Relaxed structures from a DFT study of Al in place of Hf at the 180° domain wall on (010) in polar orthorhombic (Pca21) Hf0.5Zr0.5O2

They can include metastable forms and reference structures, such as a clean host or a free molecule. Learned potentials proposed many of the starting structures, and made any amorphous part.

The defect with the wall at one place (AlHf27O112Zr28, charge -1), relaxed in r2SCAN+rVV10:
168
Lattice="5.0629 5.2509 0 -5.0629 5.2509 0 0.001 0.0001 35.2089" pbc="T T T"
O -1.266 1.369 0.217
O -3.814 6.497 0.222
O 1.248 6.497 0.223
O -1.266 6.621 0.218
Hf 0.027 2.797 1.142
Zr -2.506 5.072 1.147
Zr 2.557 5.072 1.148
Hf 0.027 8.049 1.142
O 1.9 3.27 2.112
O -0.621 4.551 2.14
O 1.899 8.522 2.112
O -0.621 9.802 2.139
O -0.609 1.93 2.88
O -3.152 5.896 2.905
O 1.911 5.896 2.906
O -0.609 7.181 2.88
Zr -2.488 7.703 3.846
Zr 2.575 7.704 3.846
Hf 0.043 0.171 3.852
Hf 0.043 5.422 3.852
O -1.219 3.859 4.821
O -3.765 4.014 4.819
O 1.298 4.014 4.819
O -1.219 9.11 4.821
O 1.3 1.391 5.235
O -1.215 6.483 5.233
O 3.847 6.483 5.233
O 1.3 6.642 5.235
Hf 0.037 2.799 6.191
Zr -2.494 5.083 6.199
Zr 2.569 5.083 6.199
Hf 0.037 8.05 6.191
O 1.897 3.28 7.149
O 1.897 8.531 7.149
O -0.621 4.558 7.173
O -0.621 9.809 7.173
O -0.638 1.936 7.913
O -3.178 5.902 7.942
O 1.885 5.902 7.942
O -0.638 7.187 7.913
Hf 0.005 0.185 8.901
Hf 0.005 5.436 8.901
Zr -2.528 7.707 8.897
Zr 2.535 7.707 8.897
O 1.224 3.887 9.831
O -1.292 4.009 9.833
O 3.771 4.009 9.833
O 1.224 9.138 9.832
O 1.253 1.38 10.273
O -1.261 6.516 10.277
O 3.802 6.516 10.277
O 1.253 6.631 10.273
Hf -0.04 2.814 11.22
Zr -2.57 5.085 11.229
Zr 2.493 5.085 11.228
Hf -0.04 8.065 11.22
O -1.916 3.283 12.168
O 3.147 3.283 12.168
O 0.604 4.569 12.195
O 0.605 9.82 12.197
O 0.596 1.938 12.931
O 0.595 7.189 12.931
O -1.924 5.919 12.956
O 3.137 5.918 12.957
Hf -0.069 0.183 13.932
Hf -0.067 5.434 13.929
Zr -2.601 7.724 13.926
Zr 2.463 7.724 13.927
O 1.179 3.866 14.882
O -1.337 4.04 14.879
O 3.726 4.039 14.883
O 1.179 9.117 14.885
O 1.194 1.24 15.282
O -1.323 1.414 15.283
O 1.193 6.494 15.282
O -1.322 6.665 15.284
Hf -0.07 2.813 16.278
Zr -2.597 5.102 16.283
Zr 2.457 5.102 16.286
Hf -0.069 8.06 16.275
O -1.906 3.309 17.233
O 3.162 3.314 17.235
O 0.607 4.564 17.255
O 0.627 9.8 17.267
O 0.632 1.921 17.941
O -1.895 5.948 17.971
O 3.168 5.953 17.968
O 0.622 7.18 17.954
Hf -0.071 0.191 18.969
Hf -0.076 5.437 18.995
Zr -2.587 7.73 18.982
Zr 2.45 7.744 18.982
O 1.168 3.857 19.911
O -1.362 4.062 19.929
O 3.722 4.062 19.923
O 1.156 9.116 19.979
O 1.192 1.235 20.311
O -1.32 1.43 20.3
O 1.198 6.489 20.322
O -1.315 6.681 20.326
Hf -0.063 2.797 21.315
Zr 2.47 5.106 21.315
Zr -2.647 5.101 21.368
Hf -0.074 8.089 21.377
O 3.127 3.27 22.235
O -1.888 3.304 22.252
O 0.656 4.523 22.294
O 0.604 9.816 22.443
O 0.604 1.874 22.981
O -1.803 5.918 22.989
O 3.232 5.905 22.981
O 0.684 7.144 22.982
Al -0.193 0.309 23.863
Hf 0.007 5.406 23.994
Zr -2.577 7.654 23.963
Zr 2.531 7.702 23.982
O -1.211 4.024 24.942
O 3.952 4.109 24.876
O 1.311 3.808 24.952
O 1.392 8.934 25.101
O -3.864 6.355 25.239
O -1.25 1.402 25.291
O 1.254 6.394 25.342
O -1.284 6.656 25.335
Hf 0.022 2.757 26.279
Zr -2.574 5.067 26.264
Zr 2.616 5.066 26.251
Hf 0.015 8.032 26.273
O -1.76 3.284 27.31
O 0.741 4.495 27.313
O -1.816 8.54 27.254
O 0.711 9.748 27.357
O 0.729 1.872 27.976
O -1.824 5.901 28.019
O 3.26 5.911 28.01
O 0.7 7.144 28
Hf 0.004 5.389 28.949
Hf 0.004 0.154 28.994
Zr -2.521 7.69 28.957
Zr 2.531 7.698 28.96
O 1.264 3.825 29.977
O -1.252 4.012 29.983
O 3.807 4.006 29.967
O 1.266 9.083 29.991
O -1.276 1.386 30.377
O -3.818 6.467 30.376
O 1.239 6.451 30.372
O -1.276 6.637 30.377
Hf -0.008 2.786 31.319
Zr -2.536 5.071 31.325
Zr 2.518 5.069 31.321
Hf -0.008 8.026 31.317
O -1.868 3.271 32.309
O 0.649 4.538 32.331
O -1.869 8.519 32.303
O 0.645 9.791 32.328
O 0.647 1.922 33.065
O -1.875 5.888 33.094
O 3.184 5.887 33.09
O 0.648 7.172 33.064
Hf -0.006 0.168 34.026
Hf -0.005 5.419 34.03
Zr -2.536 7.694 34.02
Zr 2.528 7.693 34.022
O -1.234 3.878 34.987
O -3.781 3.988 34.987
O 1.282 3.988 34.989
O -1.235 9.129 34.986

The defect with the wall at one place (AlHf27O112Zr28, charge -1), relaxed in r2SCAN+rVV10:
168
Lattice="5.0629 5.2509 0 -5.0629 5.2509 0 0.001 0.0001 35.2089" pbc="T T T"
O -1.188 1.371 0.224
O -3.735 6.506 0.227
O 1.328 6.506 0.227
O -1.188 6.623 0.224
Hf 0.108 2.803 1.171
Zr -2.426 5.074 1.177
Zr 2.637 5.074 1.177
Hf 0.108 8.054 1.171
O -3.077 3.271 2.119
O 1.985 3.27 2.118
O -0.537 4.556 2.147
O -0.537 9.807 2.148
O -0.524 1.924 2.882
O -3.068 5.905 2.907
O 1.994 5.905 2.907
O -0.524 7.175 2.883
Hf 0.141 0.168 3.882
Hf 0.14 5.418 3.881
Zr -2.391 7.708 3.876
Zr 2.673 7.709 3.876
O -1.105 3.849 4.833
O -3.653 4.023 4.833
O 1.41 4.021 4.831
O -1.106 9.099 4.837
O -1.12 1.223 5.233
O -1.119 6.476 5.234
O -3.666 6.647 5.236
O 1.397 6.645 5.236
Hf 0.145 2.794 6.228
Zr -2.383 5.083 6.238
Zr 2.675 5.08 6.231
Hf 0.145 8.041 6.228
O -3.077 3.288 7.179
O 1.983 3.288 7.186
O -0.53 4.543 7.206
O -0.546 9.782 7.217
O -0.552 1.898 7.895
O -3.089 5.93 7.925
O 1.977 5.922 7.925
O -0.539 7.159 7.906
Hf 0.146 0.169 8.926
Hf 0.161 5.409 8.943
Zr -2.375 7.723 8.937
Zr 2.669 7.703 8.928
O -1.085 3.827 9.861
O -3.642 4.026 9.853
O 1.436 4.033 9.888
O -1.082 9.097 9.926
O -1.112 1.219 10.277
O -1.11 6.468 10.268
O 1.402 6.647 10.281
O -3.663 6.65 10.263
Zr -2.372 5.066 11.232
Hf 0.14 2.766 11.296
Zr 2.716 5.088 11.325
Hf 0.161 8.062 11.316
O -3.023 3.248 12.171
O 1.986 3.284 12.199
O -0.542 4.511 12.224
O -0.465 9.811 12.34
O -3.063 5.893 12.923
O -0.598 7.164 12.946
O -0.497 1.824 12.995
O 1.899 5.9 12.969
Al -4.677 5.497 13.707
Hf 0.017 5.427 13.952
Zr -2.492 7.722 13.961
Zr 2.609 7.656 13.959
O -3.871 4.07 14.78
O -1.263 3.887 14.865
O 1.249 4.011 14.883
O -1.323 9.03 14.994
O 1.22 1.352 15.194
O -1.259 6.463 15.307
O 1.251 6.643 15.278
O 3.768 6.571 15.407
Hf -0.005 2.783 16.225
Zr -2.583 5.081 16.196
Zr 2.59 5.088 16.212
Hf 0.005 8.069 16.214
O 1.835 3.278 17.232
O -0.696 4.529 17.248
O 1.86 8.546 17.182
O -0.654 9.793 17.284
O -0.627 1.937 17.997
O -3.201 5.918 17.962
O 1.884 5.913 17.979
O -0.642 7.174 17.952
Hf 0.039 0.179 18.945
Hf 0.039 5.415 18.9
Zr -2.491 7.712 18.907
Zr 2.573 7.711 18.903
O -1.222 3.854 19.927
O -3.762 4.019 19.91
O 1.294 4.022 19.921
O -1.223 9.105 19.93
O 1.321 1.395 20.331
O -1.196 6.473 20.319
O 3.856 6.486 20.341
O 1.318 6.65 20.323
Hf 0.051 2.8 21.264
Zr -2.474 5.083 21.267
Zr 2.578 5.083 21.269
Hf 0.053 8.044 21.261
O -3.146 3.281 22.248
O 1.916 3.281 22.252
O -0.6 4.552 22.277
O -0.598 9.804 22.274
O -0.592 1.936 23.017
O -3.133 5.897 23.042
O 1.927 5.9 23.041
O -0.596 7.184 23.01
Hf 0.058 0.178 23.972
Hf 0.057 5.43 23.977
Zr -2.476 7.703 23.967
Zr 2.588 7.704 23.966
O 1.288 3.887 24.934
O -1.228 3.997 24.938
O 3.835 3.995 24.936
O 1.288 9.137 24.933
O -1.197 1.254 25.378
O 1.319 1.377 25.376
O -1.196 6.506 25.378
O 1.319 6.629 25.375
Hf 0.026 2.803 26.299
Zr -2.504 5.079 26.304
Zr 2.56 5.079 26.303
Hf 0.027 8.055 26.299
O -1.845 3.275 27.27
O -4.385 4.555 27.297
O 0.677 4.555 27.297
O -1.844 8.527 27.269
O 0.665 1.934 28.038
O 0.665 7.185 28.038
O -1.854 5.899 28.063
O 3.209 5.899 28.063
Hf 0.015 0.173 29.01
Hf 0.015 5.424 29.01
Zr -2.516 7.705 29.002
Zr 2.547 7.705 29.002
O 1.279 3.859 29.979
O -1.237 4.014 29.977
O 3.825 4.014 29.977
O 1.279 9.11 29.979
O -1.241 1.391 30.393
O -3.788 6.482 30.39
O 1.275 6.482 30.39
O -1.241 6.642 30.393
Hf 0.024 2.796 31.349
Hf 0.024 8.047 31.349
Zr -2.508 5.081 31.356
Zr 2.555 5.081 31.356
O -1.834 3.277 32.308
O -4.378 4.553 32.333
O 0.685 4.553 32.333
O -1.834 8.528 32.308
O 0.702 1.931 33.072
O -1.82 5.897 33.1
O 3.243 5.897 33.1
O 0.702 7.182 33.072
Hf 0.06 0.178 34.06
Hf 0.061 5.429 34.06
Zr -2.469 7.7 34.055
Zr 2.594 7.7 34.055
O -1.157 3.878 34.99
O -3.705 4 34.993
O 1.358 4 34.993
O -1.157 9.129 34.99

The defect with the wall at one place (AlHf27O112Zr28, charge -1), relaxed in r2SCAN+rVV10:
168
Lattice="5.0629 5.2509 0 -5.0629 5.2509 0 0.001 0.0001 35.2089" pbc="T T T"
O -1.276 1.373 0.222
O -3.824 6.505 0.227
O 1.238 6.505 0.226
O -1.276 6.624 0.222
Hf 0.015 2.804 1.158
Zr -2.518 5.077 1.165
Zr 2.545 5.077 1.165
Hf 0.015 8.055 1.158
O 1.889 3.275 2.115
O -0.632 4.559 2.143
O 1.889 8.526 2.115
O -0.632 9.81 2.143
O -0.625 1.934 2.884
O -3.168 5.904 2.909
O 1.895 5.904 2.909
O -0.625 7.185 2.884
Hf 0.027 0.177 3.869
Hf 0.028 5.428 3.869
Zr -2.504 7.71 3.864
Zr 2.559 7.71 3.864
O -1.23 3.864 4.824
O -3.776 4.021 4.822
O 1.287 4.021 4.822
O -1.23 9.115 4.824
O 1.282 1.396 5.239
O -1.234 6.49 5.236
O 3.829 6.49 5.236
O 1.282 6.647 5.239
Hf 0.023 2.805 6.206
Zr -2.509 5.089 6.216
Zr 2.554 5.088 6.216
Hf 0.023 8.057 6.207
O 1.884 3.284 7.153
O -0.634 4.567 7.176
O 1.884 8.535 7.153
O -0.635 9.817 7.177
O -0.658 1.94 7.916
O -3.197 5.91 7.945
O 1.866 5.91 7.946
O -0.657 7.191 7.916
Hf -0.013 0.191 8.918
Hf -0.012 5.442 8.916
Zr -2.546 7.714 8.914
Zr 2.518 7.715 8.915
O 1.204 3.89 9.834
O -1.312 4.017 9.835
O 3.752 4.017 9.839
O 1.204 9.142 9.837
O 1.235 1.384 10.277
O -1.28 6.525 10.28
O 3.782 6.524 10.281
O 1.234 6.636 10.277
Hf -0.056 2.822 11.24
Zr -2.582 5.091 11.244
Zr 2.472 5.092 11.247
Hf -0.057 8.069 11.237
O -1.933 3.288 12.173
O 3.135 3.293 12.175
O 0.583 4.583 12.197
O 0.601 9.82 12.208
O 0.594 1.939 12.929
O 0.585 7.199 12.942
O -1.931 5.929 12.957
O 3.131 5.934 12.956
Hf -0.078 0.193 13.934
Zr -2.594 7.724 13.946
Zr 2.444 7.738 13.947
Hf -0.083 5.44 13.959
O 1.167 3.863 14.868
O -1.363 4.053 14.886
O 3.72 4.053 14.881
O 1.154 9.122 14.936
O 1.189 1.238 15.278
O -1.323 1.423 15.269
O 1.195 6.493 15.291
O -1.318 6.675 15.294
Hf -0.064 2.797 16.275
Zr -2.648 5.099 16.329
Zr 2.469 5.103 16.276
Hf -0.075 8.089 16.336
O -1.893 3.302 17.21
O 3.123 3.267 17.195
O 0.651 4.523 17.253
O 0.6 9.817 17.402
O 0.598 1.875 17.943
O 3.226 5.901 17.944
O 0.678 7.147 17.947
O -1.808 5.915 17.952
Al -0.194 0.311 18.824
Zr -2.579 7.651 18.924
Zr 2.529 7.701 18.943
Hf 0.005 5.405 18.955
O 3.952 4.107 19.838
O 1.31 3.805 19.914
O -1.212 4.023 19.903
O 1.393 8.932 20.063
O -3.866 6.351 20.197
O -1.25 1.402 20.252
O 1.253 6.392 20.303
O -1.285 6.655 20.297
Hf 0.022 2.755 21.241
Zr -2.572 5.066 21.226
Zr 2.617 5.065 21.211
Hf 0.016 8.03 21.234
O -1.811 8.54 22.218
O -1.755 3.286 22.273
O 0.746 4.492 22.277
O 0.715 9.743 22.321
O 0.733 1.868 22.934
O -1.821 5.901 22.979
O 3.263 5.912 22.969
O 0.703 7.14 22.959
Hf 0.003 5.386 23.91
Zr -2.521 7.69 23.918
Zr 2.53 7.698 23.92
Hf 0.004 0.151 23.954
O 1.265 3.818 24.945
O 3.808 4.011 24.936
O -1.251 4.016 24.952
O 1.267 9.076 24.959
O -1.276 1.393 25.334
O 1.239 6.441 25.329
O -3.818 6.458 25.334
O -1.276 6.643 25.334
Hf -0.003 2.779 26.284
Zr -2.531 5.074 26.29
Zr 2.523 5.071 26.286
Hf -0.003 8.02 26.283
O -1.832 3.288 27.296
O 0.686 4.516 27.32
O -1.834 8.535 27.29
O 0.682 9.769 27.318
O 0.671 1.899 28.007
O -1.849 5.907 28.034
O 3.21 5.906 28.03
O 0.672 7.149 28.006
Hf -0.02 0.155 28.989
Hf -0.019 5.407 28.993
Zr -2.552 7.701 28.982
Zr 2.511 7.7 28.984
O 1.237 3.841 29.984
O -1.28 4.015 29.982
O 3.783 4.015 29.98
O 1.237 9.092 29.983
O -1.293 1.388 30.384
O -3.839 6.468 30.383
O 1.223 6.468 30.383
O -1.292 6.64 30.384
Hf -0.03 2.788 31.335
Zr -2.562 5.076 31.342
Zr 2.502 5.076 31.342
Hf -0.03 8.04 31.335
O -1.892 3.272 32.309
O 0.626 4.547 32.333
O -1.891 8.523 32.309
O 0.625 9.799 32.333
O 0.632 1.927 33.07
O -1.892 5.894 33.098
O 3.171 5.894 33.098
O 0.632 7.178 33.07
Hf -0.019 0.175 34.045
Hf -0.019 5.426 34.045
Zr -2.549 7.699 34.04
Zr 2.514 7.699 34.04
O -1.245 3.881 34.99
O -3.792 3.996 34.992
O 1.271 3.996 34.992
O -1.245 9.132 34.99

The defect with the wall at one place (AlHf27O112Zr28, charge -1), relaxed in r2SCAN+rVV10:
168
Lattice="5.0629 5.2509 0 -5.0629 5.2509 0 0.001 0.0001 35.2089" pbc="T T T"
O -1.271 1.373 0.222
O -3.818 6.506 0.225
O 1.245 6.505 0.225
O -1.271 6.624 0.222
Hf 0.02 2.802 1.158
Zr -2.512 5.076 1.164
Zr 2.55 5.076 1.164
Hf 0.02 8.053 1.158
O 1.891 3.273 2.119
O -0.631 4.553 2.147
O 1.891 8.524 2.118
O -0.631 9.804 2.146
O -0.621 1.928 2.883
O -3.166 5.9 2.908
O 1.897 5.9 2.908
O -0.621 7.178 2.883
Hf 0.034 0.169 3.869
Hf 0.034 5.42 3.869
Zr -2.497 7.705 3.862
Zr 2.565 7.705 3.862
O -1.224 3.85 4.833
O -3.771 4.018 4.832
O 1.292 4.018 4.832
O -1.224 9.101 4.833
O 1.287 1.395 5.236
O -1.229 6.473 5.233
O 3.834 6.473 5.233
O 1.288 6.646 5.236
Hf 0.024 2.789 6.213
Zr -2.507 5.082 6.221
Zr 2.556 5.082 6.221
Hf 0.024 8.04 6.213
O 1.858 3.288 7.18
O -0.663 4.534 7.207
O 1.858 8.539 7.18
O -0.662 9.786 7.205
O -0.673 1.905 7.901
O -3.217 5.915 7.928
O 1.845 5.916 7.928
O -0.674 7.157 7.901
Hf 0.006 0.162 8.924
Hf 0.007 5.414 8.922
Zr -2.525 7.707 8.917
Zr 2.539 7.705 8.916
O -1.245 3.845 9.875
O -3.789 4.018 9.874
O 1.272 4.021 9.872
O -1.244 9.096 9.871
O 1.26 1.389 10.277
O -1.257 6.473 10.273
O 3.806 6.474 10.274
O 1.26 6.643 10.279
Hf 0.006 2.792 11.267
Zr -2.526 5.075 11.273
Zr 2.534 5.079 11.281
Hf 0.002 8.042 11.265
O 1.868 3.266 12.196
O -0.661 4.552 12.226
O 1.851 8.526 12.216
O -0.655 9.806 12.217
O -0.692 1.923 12.958
O -3.231 5.895 12.99
O 1.835 5.898 12.996
O -0.693 7.168 12.957
Hf -0.04 0.176 13.965
Hf -0.054 5.424 13.982
Zr -2.57 7.69 13.972
Zr 2.486 7.71 13.985
O 1.166 3.858 14.86
O -1.348 4.001 14.891
O 3.725 3.999 14.856
O 1.167 9.135 14.925
O 1.203 1.358 15.329
O -1.317 6.503 15.334
O 3.754 6.504 15.317
O 1.197 6.62 15.325
Zr 2.441 5.054 16.24
Hf -0.075 2.776 16.315
Zr -2.638 5.085 16.331
Hf -0.087 8.077 16.332
O 3.058 3.228 17.16
O -1.96 3.262 17.187
O 0.574 4.531 17.216
O 0.496 9.829 17.331
O 0.509 1.839 18.032
O -1.878 5.881 18.011
O 3.069 5.872 17.962
O 0.614 7.188 17.991
Al 4.708 5.5 18.713
Hf 0.039 5.432 18.968
Zr -2.55 7.653 18.978
Zr 2.546 7.723 18.978
O -1.139 9.312 19.786
O 1.319 3.894 19.87
O -1.192 4.005 19.891
O 1.379 9.039 20.003
O -1.162 1.345 20.211
O 1.319 6.47 20.326
O -1.19 6.639 20.298
O -3.7 6.588 20.434
Hf 0.063 2.785 21.236
Zr -2.53 5.089 21.224
Zr 2.641 5.081 21.208
Hf 0.055 8.071 21.226
O -1.778 3.28 22.243
O -1.799 8.548 22.194
O -4.349 4.544 22.295
O 0.755 4.529 22.259
O 0.682 1.941 23.012
O -1.826 5.913 22.991
O 3.259 5.919 22.973
O 0.7 7.176 22.964
Hf 0.019 5.416 23.912
Zr -2.515 7.712 23.915
Zr 2.55 7.714 23.919
Hf 0.019 0.181 23.956
O 1.284 3.851 24.945
O -1.232 4.028 24.939
O 3.823 4.025 24.929
O 1.283 9.102 24.948
O -1.261 1.403 25.34
O -3.796 6.48 25.35
O 1.256 6.467 25.327
O -1.258 6.659 25.331
Hf 0.015 2.796 26.279
Zr -2.513 5.088 26.284
Zr 2.539 5.088 26.283
Hf 0.012 8.04 26.276
O -1.82 3.299 27.289
O -4.367 4.534 27.313
O 0.697 4.532 27.316
O -1.822 8.55 27.285
O 0.677 1.917 28.009
O -1.839 5.92 28.032
O 3.22 5.917 28.033
O 0.682 7.164 28.002
Hf -0.009 0.168 28.986
Hf -0.008 5.42 28.99
Zr -2.541 7.713 28.978
Zr 2.523 7.712 28.979
O 1.248 3.852 29.982
O -1.268 4.025 29.979
O 3.794 4.024 29.978
O 1.248 9.102 29.981
O -1.282 1.398 30.383
O -3.828 6.478 30.381
O 1.234 6.479 30.381
O -1.282 6.649 30.382
Hf -0.019 2.796 31.333
Zr -2.551 5.084 31.338
Zr 2.512 5.084 31.338
Hf -0.019 8.048 31.333
O -1.882 3.279 32.307
O 0.636 4.553 32.332
O -1.882 8.53 32.307
O 0.636 9.804 32.332
O 0.639 1.931 33.069
O -1.883 5.899 33.096
O 3.18 5.899 33.096
O 0.639 7.182 33.068
Hf -0.012 0.177 34.044
Hf -0.012 5.428 34.044
Zr -2.542 7.702 34.036
Zr 2.521 7.702 34.036
O -1.239 3.883 34.99
O -3.786 3.997 34.993
O 1.277 3.997 34.993
O -1.239 9.133 34.99

The defect with the wall at one place (AlHf27O112Zr28, charge -1), relaxed in r2SCAN+rVV10:
168
Lattice="5.0629 5.2509 0 -5.0629 5.2509 0 0.001 0.0001 35.2089" pbc="T T T"
O -1.225 1.375 0.219
O -3.772 6.505 0.221
O 1.291 6.505 0.221
O -1.225 6.626 0.219
Hf 0.073 2.804 1.153
Zr -2.46 5.075 1.158
Zr 2.603 5.075 1.158
Hf 0.074 8.054 1.153
O -3.111 3.272 2.113
O 1.952 3.272 2.113
O -0.571 4.554 2.142
O -0.571 9.805 2.142
O -0.55 1.924 2.877
O -3.095 5.902 2.901
O 1.968 5.902 2.901
O -0.55 7.175 2.877
Hf 0.114 0.166 3.863
Hf 0.114 5.417 3.864
Zr -2.417 7.706 3.856
Zr 2.646 7.706 3.856
O -1.135 3.847 4.828
O -3.682 4.018 4.826
O 1.381 4.018 4.826
O -1.135 9.098 4.828
O -1.141 1.221 5.228
O -1.141 6.472 5.228
O -3.687 6.644 5.23
O 1.376 6.644 5.23
Hf 0.12 2.788 6.208
Zr -2.411 5.078 6.214
Zr 2.652 5.079 6.215
Hf 0.12 8.039 6.208
O -3.103 3.285 7.177
O 1.96 3.285 7.177
O -0.561 4.532 7.203
O -0.561 9.782 7.204
O -0.56 1.899 7.894
O -3.103 5.916 7.919
O 1.959 5.916 7.92
O -0.56 7.15 7.894
Hf 0.134 0.156 8.917
Hf 0.133 5.408 8.915
Zr -2.397 7.706 8.909
Zr 2.666 7.707 8.91
O -1.108 3.834 9.874
O -3.655 4.023 9.874
O 1.408 4.022 9.873
O -1.108 9.084 9.877
O -1.123 1.212 10.264
O -1.122 6.464 10.265
O -3.669 6.645 10.266
O 1.394 6.643 10.266
Hf 0.143 2.785 11.266
Zr -2.386 5.075 11.275
Zr 2.673 5.074 11.27
Hf 0.143 8.031 11.267
O -3.08 3.279 12.217
O 1.979 3.28 12.224
O -0.537 4.532 12.247
O -0.546 9.775 12.251
O -0.556 1.889 12.931
O -0.547 7.146 12.943
O -3.096 5.921 12.96
O 1.971 5.914 12.961
Hf 0.142 0.158 13.963
Hf 0.153 5.397 13.983
Zr -2.384 7.71 13.973
Zr 2.669 7.697 13.965
O -1.088 3.819 14.905
O -3.644 4.016 14.886
O 1.431 4.02 14.924
O -1.089 9.088 14.943
O -1.115 1.212 15.313
O -1.116 6.46 15.31
O -3.667 6.636 15.305
O 1.402 6.63 15.317
Hf 0.136 2.753 16.34
Zr -2.383 5.06 16.29
Hf 0.163 8.053 16.332
Zr 2.716 5.074 16.351
O -3.005 3.227 17.187
O 2.009 3.26 17.221
O -0.524 4.511 17.262
O -0.437 9.805 17.319
O -0.501 1.814 18.042
O -3.091 5.871 17.988
O 1.918 5.883 18.019
O -0.589 7.156 17.982
Al -4.744 5.432 18.778
Hf 0.038 5.439 18.986
Zr -2.483 7.715 18.991
Zr 2.625 7.654 18.989
O 1.247 9.168 19.797
O 1.26 3.873 19.893
O -1.254 4.017 19.893
O 3.807 4.024 19.889
O 1.211 1.306 20.235
O 1.255 6.637 20.322
O -1.255 6.528 20.355
O 3.758 6.596 20.45
Hf -0.018 2.777 21.232
Zr -2.573 5.089 21.23
Zr 2.559 5.095 21.235
Hf -0.007 8.122 21.198
O -1.89 3.315 22.232
O 0.647 4.556 22.243
O -1.86 8.548 22.228
O 0.649 9.814 22.248
O 0.639 1.932 22.971
O -1.908 5.913 23.006
O 3.164 5.9 23.042
O 0.619 7.204 22.974
Hf -0.035 5.439 23.911
Zr -2.556 7.718 23.93
Zr 2.488 7.712 23.924
Hf -0.034 0.184 23.952
O 1.24 3.864 24.934
O -1.277 4.031 24.933
O 3.787 4.027 24.942
O 1.236 9.12 24.937
O -1.293 1.411 25.347
O -3.843 6.486 25.338
O 1.216 6.484 25.336
O -1.299 6.664 25.34
Hf -0.02 2.806 26.278
Zr -2.548 5.096 26.281
Zr 2.506 5.099 26.282
Hf -0.02 8.05 26.282
O -1.85 3.308 27.284
O 0.671 4.541 27.311
O -1.851 8.558 27.286
O 0.672 9.791 27.31
O 0.661 1.925 28.005
O -1.856 5.922 28.031
O 3.203 5.921 28.033
O 0.663 7.175 28.007
Hf -0.016 0.176 28.986
Hf -0.016 5.427 28.99
Zr -2.548 7.715 28.979
Zr 2.517 7.715 28.98
O 1.249 3.858 29.978
O -1.267 4.027 29.976
O 3.796 4.027 29.976
O 1.249 9.109 29.978
O -1.28 1.403 30.381
O -3.826 6.481 30.378
O 1.237 6.482 30.38
O -1.279 6.654 30.381
Hf -0.009 2.799 31.333
Zr -2.542 5.088 31.337
Zr 2.522 5.088 31.337
Hf -0.009 8.05 31.332
O -1.864 3.284 32.305
O 0.656 4.554 32.329
O -1.864 8.535 32.305
O 0.656 9.805 32.33
O 0.669 1.935 33.065
O -1.853 5.9 33.093
O 3.211 5.9 33.093
O 0.669 7.186 33.065
Hf 0.026 0.181 34.043
Hf 0.026 5.431 34.043
Zr -2.504 7.702 34.036
Zr 2.559 7.702 34.036
O -1.193 3.882 34.985
O -3.741 3.999 34.988
O 1.322 3.999 34.988
O -1.193 9.133 34.985
